Relaxed surfaces of Sm2Cd7 (P-3m1)

Miller indices refer to the conventional cell with roughly a = 5.1 Å, c = 9.6 Å. A slab's termination, or an adsorbate's site, needn't be the most stable one. Unless it was free, the lattice is the bulk crystal's, which may come from another functional.

A (0001) slab with O added as an adsorbate (7 Cd, 1 O and 2 Sm atoms), relaxed in RPBE with the first 5 atoms held:
10
Lattice="5.1557 0 0 -2.5779 4.465 0 0 0 23.9201" pbc="T T F"
Cd 0 2.977 6.715
Cd 0 0 6.824
Sm 2.578 1.488 8.359
Cd 0 2.977 9.794
Cd 0 0 10.71
Cd 2.578 1.451 11.596
Sm 0 2.868 13.276
Cd 2.578 1.355 14.677
O 0 1.913 15.118
Cd 2.578 4.171 15.14

A (0001) slab with O added as an adsorbate (7 Cd, 1 O and 2 Sm atoms), relaxed in RPBE with the first 5 atoms held:
10
Lattice="5.1557 0 0 -2.5779 4.465 0 0 0 23.9201" pbc="T T F"
Cd 0 2.977 6.715
Cd 0 0 6.824
Sm 2.578 1.488 8.359
Cd 0 2.977 9.794
Cd 0 0 10.71
Cd 2.61 1.509 11.594
Sm 0.088 3.044 13.282
Cd 2.689 1.559 14.681
Cd 0.238 0.137 15.121
O 1.029 3.276 15.121

A (0001) slab with O added as an adsorbate (7 Cd, 1 O and 2 Sm atoms), relaxed in RPBE with the first 5 atoms held:
10
Lattice="5.1557 0 0 -2.5779 4.465 0 0 0 23.9201" pbc="T T F"
Cd 0 2.977 6.715
Cd 0 0 6.824
Sm 2.578 1.488 8.359
Cd 0 2.977 9.794
Cd 0 0 10.71
Cd 2.578 1.488 11.57
Sm 0 2.977 13.209
Cd 2.578 1.488 14.659
Cd 0 0 15.003
O 0 2.977 15.25

A (0001) slab (7 Cd and 2 Sm atoms), relaxed in RPBE with the first 5 atoms held:
9
Lattice="5.1557 0 0 -2.5779 4.465 0 0 0 23.9201" pbc="T T F"
Cd 0 2.977 6.715
Cd 0 0 6.824
Sm 2.578 1.488 8.359
Cd 0 2.977 9.794
Cd 0 0 10.71
Cd 2.589 1.495 11.618
Sm 0.016 2.986 13.076
Cd 0.02 0.012 14.554
Cd 2.601 1.503 14.689

A (0001) slab with CO added as an adsorbate (1 C, 7 Cd, 1 O and 2 Sm atoms), relaxed in RPBE with the first 5 atoms held:
11
Lattice="5.1557 0 0 -2.5779 4.465 0 0 0 23.9201" pbc="T T F"
Cd 0 2.977 6.715
Cd 0 0 6.824
Sm 2.578 1.488 8.359
Cd 0 2.977 9.794
Cd 0 0 10.71
Cd 2.578 1.489 11.568
Sm 0 2.977 13.291
Cd 0 0.001 14.468
Cd 2.578 1.489 14.588
C 0.001 2.977 15.772
O 0.002 2.976 16.939

A (0001) slab with CO added as an adsorbate (1 C, 7 Cd, 1 O and 2 Sm atoms), relaxed in RPBE with the first 5 atoms held:
11
Lattice="5.1557 0 0 -2.5779 4.465 0 0 0 23.9201" pbc="T T F"
Cd 0 2.977 6.715
Cd 0 0 6.824
Sm 2.578 1.488 8.359
Cd 0 2.977 9.794
Cd 0 0 10.71
Cd 2.579 1.488 11.618
Sm 0.002 2.976 13.076
Cd 0.001 0 14.56
Cd 2.578 1.488 14.687
C 5.128 0.016 19.349
O 4.269 0.512 19.911
